Relaxed structures: ZnO/Mg0.375Zn0.625O on Al0.5Ga0.5N(0001)

Each layer is strained to the substrate's lattice, and an alloy is one quasirandom cell.

Bulk ZnO, strained in its (0001) plane (ZnO), relaxed in r2SCAN+rVV10:
{"group": "P6_3mc", "cell": {"a": 3.142, "c": 5.352}, "sites": [["O", "2b", "1/3", "2/3", 0.6199], ["Zn", "2b", "1/3", "2/3", 0.2551]]}

Bulk Mg0.375Zn0.625O, strained in its (0001) plane (6 Mg, 16 O and 10 Zn atoms), relaxed in r2SCAN+rVV10:
32
Lattice="6.284 0 0 -3.142 5.4421 0 0 0 10.6459" pbc="T T T"
O 1.564 0.913 0.62
O 4.728 0.911 0.627
O 3.141 3.626 0.626
O 0.002 3.615 0.653
Mg 0.006 1.803 1.348
Zn 3.145 1.803 1.349
Zn -1.572 4.543 1.349
Zn 1.573 4.543 1.359
O -0.005 1.829 3.295
O 3.137 1.811 3.307
O -1.571 4.534 3.307
O 1.554 4.53 3.317
Zn 1.553 0.909 4.019
Zn 4.721 0.91 4.021
Mg -0.014 3.627 4.009
Zn 3.139 3.631 4.016
O 1.567 0.906 5.978
O 4.712 0.893 5.979
O 0.004 3.631 5.955
O 3.128 3.633 5.976
Zn -0.01 1.826 6.69
Zn 3.147 1.817 6.685
Zn -1.568 4.521 6.685
Mg 1.558 4.527 6.673
O 0.006 1.802 8.649
O 3.154 1.819 8.644
O -1.575 4.542 8.643
O 1.588 4.542 8.621
Mg 1.593 0.914 9.313
Mg 4.711 0.903 9.321
Zn 0.011 3.635 9.333
Mg 3.144 3.626 9.321

A superlattice of the two layers (8 Mg, 48 O and 40 Zn atoms), relaxed in r2SCAN:
96
Lattice="6.284 0 0 -3.142 5.4421 0 0 0 32.0258" pbc="T T T"
O 1.57 0.908 0.642
O 4.716 0.908 0.643
O 0.001 3.629 0.625
O 3.144 3.63 0.642
Zn 0.001 1.823 1.367
Zn 3.143 1.815 1.364
Zn -1.564 4.533 1.366
Zn 1.566 4.532 1.365
O 0 1.814 3.322
O 3.142 1.813 3.319
O -1.57 4.534 3.321
O 1.571 4.534 3.32
Zn 1.571 0.906 4.041
Zn 4.713 0.906 4.041
Zn 0 3.627 4.042
Zn 3.142 3.627 4.041
O 1.571 0.905 5.995
O 4.713 0.905 5.995
O 0 3.626 5.996
O 3.142 3.626 5.995
Zn 0 1.812 6.714
Zn 3.142 1.812 6.715
Zn -1.571 4.533 6.715
Zn 1.571 4.533 6.715
O 0 1.813 8.669
O 3.142 1.813 8.669
O -1.571 4.534 8.669
O 1.571 4.534 8.669
Zn 1.571 0.906 9.391
Zn 4.713 0.906 9.391
Zn 0 3.627 9.39
Zn 3.142 3.628 9.39
O 1.57 0.908 11.347
O 4.714 0.908 11.347
O 0 3.629 11.346
O 3.142 3.63 11.347
Zn 0 1.816 12.072
Zn 3.142 1.815 12.068
Zn -1.571 4.536 12.069
Zn 1.57 4.536 12.069
O -0.001 1.816 14.03
O 3.142 1.815 14.023
O -1.57 4.535 14.026
O 1.569 4.535 14.025
Zn 1.574 0.906 14.749
Zn 3.141 3.63 14.746
Zn 4.709 0.906 14.75
Zn 0 3.632 14.754
O 1.558 0.912 16.706
O 4.722 0.91 16.707
O -0.001 3.61 16.712
O 3.138 3.628 16.703
Mg -0.002 1.807 17.402
Zn 3.141 1.806 17.411
Zn -1.568 4.537 17.413
Zn 1.563 4.537 17.421
O -0.007 1.831 19.347
O 3.137 1.813 19.366
O -1.565 4.531 19.37
O 1.55 4.528 19.38
Zn 1.551 0.91 20.08
Zn 4.721 0.911 20.084
Mg -0.012 3.621 20.073
Zn 3.139 3.634 20.082
O 1.566 0.908 22.037
O 4.712 0.893 22.041
O 0.01 3.633 22.015
O 3.127 3.635 22.039
Zn -1.565 4.522 22.748
Mg 1.56 4.53 22.733
Zn -0.01 1.828 22.756
Zn 3.146 1.817 22.753
O 0.001 1.797 24.711
O 3.145 1.814 24.708
O -1.58 4.538 24.701
O 1.588 4.542 24.675
Mg 1.583 0.906 25.37
Mg 4.705 0.901 25.377
Zn 0.012 3.634 25.39
Mg 3.14 3.623 25.373
O 1.558 0.913 27.315
O 4.729 0.913 27.32
O 0.004 3.612 27.349
O 3.142 3.629 27.316
Mg 0.002 1.803 28.042
Zn 3.143 1.806 28.039
Zn -1.571 4.543 28.045
Zn 1.575 4.544 28.054
O 0.001 1.836 29.984
O 3.143 1.814 29.994
O -1.557 4.532 30.002
O 1.56 4.532 30.007
Zn 1.559 0.911 30.709
Zn 4.727 0.911 30.71
Mg 0.001 3.629 30.707
Zn 3.144 3.636 30.707

A superlattice of the two layers (8 Mg, 48 O and 40 Zn atoms), relaxed in r2SCAN:
96
Lattice="6.284 0 0 -3.142 5.4421 0 0 0 32.0258" pbc="T T T"
O 0 1.817 0.649
O 3.143 1.816 0.648
O -1.57 4.535 0.647
O 1.571 4.536 0.632
Zn 1.571 0.908 1.369
Zn 4.713 0.901 1.371
Zn 0.006 3.633 1.373
Zn 3.137 3.632 1.371
O 1.571 0.906 3.323
O 4.713 0.905 3.325
O 0 3.627 3.327
O 3.141 3.627 3.325
Zn 0 1.812 4.046
Zn 3.142 1.813 4.045
Zn -1.572 4.534 4.046
Zn 1.571 4.534 4.047
O 0 1.812 6
O 3.142 1.812 5.999
O -1.571 4.533 6
O 1.571 4.533 6
Zn 1.571 0.905 6.719
Zn 4.713 0.905 6.719
Zn 0 3.626 6.718
Zn 3.142 3.626 6.719
O 1.571 0.907 8.673
O 4.713 0.907 8.673
O 0 3.628 8.673
O 3.142 3.628 8.673
Zn 0 1.814 9.394
Zn 3.142 1.814 9.393
Zn -1.571 4.535 9.394
Zn 1.571 4.535 9.393
O 0 1.816 11.35
O 3.142 1.815 11.349
O -1.571 4.536 11.35
O 1.57 4.536 11.349
Zn 1.571 0.908 12.071
Zn 4.713 0.908 12.071
Zn 0 3.629 12.074
Zn 3.142 3.629 12.072
O 1.57 0.909 14.027
O 4.712 0.907 14.028
O -0.001 3.63 14.032
O 3.14 3.63 14.028
Zn 3.141 1.815 14.75
Zn -0.001 1.811 14.752
Zn -1.575 4.539 14.752
Zn 1.573 4.538 14.756
O -0.005 1.826 16.706
O 3.14 1.814 16.705
O -1.565 4.53 16.707
O 1.553 4.528 16.713
Zn 1.562 0.905 17.416
Zn 4.716 0.905 17.421
Mg -0.01 3.625 17.402
Zn 3.14 3.634 17.417
O 0.01 3.633 19.346
O 1.568 0.906 19.373
O 4.711 0.891 19.378
O 3.126 3.635 19.375
Zn -0.01 1.827 20.086
Zn 3.146 1.818 20.087
Zn -1.565 4.52 20.081
Mg 1.559 4.528 20.071
O -0.001 1.796 22.043
O 3.143 1.813 22.044
O -1.583 4.538 22.037
O 1.585 4.541 22.014
Mg 1.581 0.906 22.707
Mg 4.704 0.901 22.713
Zn 0.007 3.632 22.725
Mg 3.138 3.622 22.711
O 1.556 0.914 24.654
O 4.726 0.913 24.658
O 0 3.611 24.687
O 3.139 3.628 24.656
Mg 0 1.803 25.383
Zn 3.142 1.805 25.382
Zn -1.574 4.544 25.385
Zn 1.572 4.544 25.392
O -0.003 1.831 27.325
O 3.141 1.813 27.338
O -1.563 4.531 27.342
O 1.554 4.529 27.349
Zn 1.557 0.909 28.05
Mg -0.008 3.624 28.044
Zn 4.723 0.91 28.056
Zn 3.142 3.633 28.05
O 1.57 0.908 30.005
O 4.716 0.895 30.012
O 0.017 3.64 29.987
O 3.131 3.638 30.009
Zn -0.005 1.829 30.718
Zn 3.148 1.819 30.715
Zn -1.563 4.526 30.715
Mg 1.569 4.535 30.712
